Relaxed structures: P4/mmm TiAlN2(001) [rock salt (100)] on Fm-3m TiN(100)

1 cell of TiAlN2(001) on 1 of TiN(100), with [010] along [011]; the film is strained by +2.4% and +2.4% in the plane and −1.3% along its normal. The learned potential PET-MAD placed the film on the substrate, for up to three pairs of terminations. DFT then relaxed up to 6 Å on each side of the interface, with the rest of the substrate held and the rest of the film rigid, and the same atoms of each slab alone.

The interface (3 Al, 12 N and 9 Ti atoms), relaxed in r2SCAN+rVV10:
24
Lattice="2.9929 0 0 0 2.9929 0 0 0 38.4" pbc="T T F"
N 0.001 2.993 7.678
Ti 1.496 1.494 7.861
N 1.496 1.495 9.842
Ti 2.991 2.991 9.862
Ti 1.494 1.496 11.942
N 2.992 2.992 11.971
N 1.495 1.496 14.059
Ti 2.991 2.992 14.069
Ti 1.495 1.496 16.192
N 2.991 2.993 16.172
N 1.495 1.496 18.27
Ti 2.992 2.993 18.281
Ti 1.495 1.496 20.314
N 2.992 2.993 20.477
Al 2.992 2.993 22.447
N 1.496 1.496 22.476
Ti 1.496 1.496 24.532
N 2.992 2.993 24.541
Al 2.992 0 26.594
N 1.496 1.496 26.594
N 2.991 0 28.636
Ti 1.495 1.497 28.65
Al 0 0.002 30.68
N 1.49 1.497 30.766

The strained slab of P4/mmm TiAlN2(001) [rock salt (100)] alone (3 Al, 6 N and 3 Ti atoms), relaxed in r2SCAN+rVV10:
12
Lattice="2.9929 0 0 0 2.9929 0 0 0 24" pbc="T T F"
Ti 1.497 1.495 6.849
N 0.001 2.992 6.825
N 1.497 1.495 8.854
Al 0.001 2.991 8.869
Ti 1.498 1.495 10.919
N 0.001 2.992 10.916
N 1.498 1.495 12.973
Al 0.002 2.991 12.973
Ti 1.498 1.495 15.029
N 0.001 2.991 15.015
Al 0.003 0.001 17.059
N 1.493 1.495 17.146

The interface (3 Al, 12 N and 9 Ti atoms), relaxed in r2SCAN+rVV10:
24
Lattice="2.9929 0 0 0 2.9929 0 0 0 36" pbc="T T F"
N 0.001 2.993 6.56
Ti 1.496 1.494 6.743
N 1.496 1.495 8.724
Ti 2.991 2.991 8.744
Ti 1.494 1.496 10.824
N 2.992 2.992 10.853
N 1.496 1.495 12.928
Ti 2.992 2.991 12.974
Ti 1.496 1.496 15.041
N 2.993 2.992 15.034
Ti 0.001 2.991 17.064
N 1.497 1.495 17.241
Al 1.498 1.495 19.207
N 0.001 2.991 19.238
N 1.498 1.495 21.31
Ti 0.002 2.991 21.283
Al 1.498 1.495 23.357
N 0.002 2.991 23.366
N 1.498 1.494 25.424
Ti 0.002 2.991 25.424
Al 1.501 1.495 27.474
N 0 2.991 27.474
N 1.495 1.494 29.488
Ti 2.991 2.99 29.453

The strained slab of P4/mmm TiAlN2(001) [rock salt (100)] alone (3 Al, 6 N and 3 Ti atoms), relaxed in r2SCAN+rVV10:
12
Lattice="2.9929 0 0 0 2.9929 0 0 0 24" pbc="T T F"
N 0.004 2.988 6.827
Al 1.503 1.492 6.942
N 1.502 1.492 8.961
Ti 0.006 2.988 8.951
Al 1.503 1.491 11.019
N 0.006 2.988 11.023
N 1.503 1.491 13.079
Ti 0.007 2.987 13.079
Al 1.505 1.491 15.129
N 0.005 2.987 15.129
N 1.499 1.491 17.143
Ti 0.003 2.986 17.108
